Relaxed crystal structures

YOBr (P4/nmm), relaxed in HSE06+D3:
{"group": "P4/nmm", "origin": 2, "cell": {"a": 3.81, "c": 7.936}, "sites": [["Y", "2c", 0.25, 0.25, 0.1409], ["O", "2a", 0.75, 0.25, 0], ["Br", "2c", 0.25, 0.25, 0.6575]]}

KNaO (P4/nmm), relaxed in HSE06+D3:
{"group": "P4/nmm", "origin": 2, "cell": {"a": 3.86, "c": 6.082}, "sites": [["O", "2c", 0.25, 0.25, 0.2096], ["Na", "2a", 0.75, 0.25, 0], ["K", "2c", 0.25, 0.25, 0.6359]]}

KLiO (P4/nmm), relaxed in HSE06+D3:
{"group": "P4/nmm", "origin": 2, "cell": {"a": 3.481, "c": 5.905}, "sites": [["O", "2c", 0.25, 0.25, 0.1689], ["Li", "2a", 0.75, 0.25, 0], ["K", "2c", 0.25, 0.25, 0.6568]]}

RbLiO (P4/nmm), relaxed in HSE06+D3:
{"group": "P4/nmm", "origin": 2, "cell": {"a": 3.49, "c": 6.798}, "sites": [["O", "2c", 0.25, 0.25, 0.1461], ["Li", "2a", 0.75, 0.25, 0], ["Rb", "2c", 0.25, 0.25, 0.6748]]}

CsLiO (P4/nmm), relaxed in HSE06+D3:
{"group": "P4/nmm", "origin": 2, "cell": {"a": 3.524, "c": 7.919}, "sites": [["O", "2c", 0.25, 0.25, 0.1235], ["Li", "2a", 0.75, 0.25, 0], ["Cs", "2c", 0.25, 0.25, 0.6937]]}

CsLiO (P4/nmm), relaxed in r2SCAN+rVV10:
{"group": "P4/nmm", "origin": 2, "cell": {"a": 3.579, "c": 8.192}, "sites": [["O", "2c", 0.25, 0.25, 0.1194], ["Li", "2a", 0.75, 0.25, 0], ["Cs", "2c", 0.25, 0.25, 0.6997]]}

CsNaO (P4/nmm), relaxed in HSE06+D3:
{"group": "P4/nmm", "origin": 2, "cell": {"a": 3.859, "c": 7.79}, "sites": [["O", "2c", 0.25, 0.25, 0.1678], ["Na", "2a", 0.75, 0.25, 0], ["Cs", "2c", 0.25, 0.25, 0.6692]]}

CsLiO (Pnma), relaxed in HSE06+D3:
{"group": "Pnma", "cell": {"a": 6.713, "b": 3.52, "c": 9.14}, "sites": [["Cs", "4c", 0.5087, 0.25, 0.1788], ["Li", "4c", 0.902, 0.25, 0.0005], ["O", "4c", 0.183, 0.25, 0.9643]]}

CsLiO (R-3m), relaxed in HSE06+D3:
{"group": "R-3m", "cell": {"a": 3.662, "c": 28.049}, "sites": [["Cs", "6c", 0, 0, 0.1034], ["O", "6c", 0, 0, 0.2881], ["Li", "6c", 0, 0, 0.3538]]}
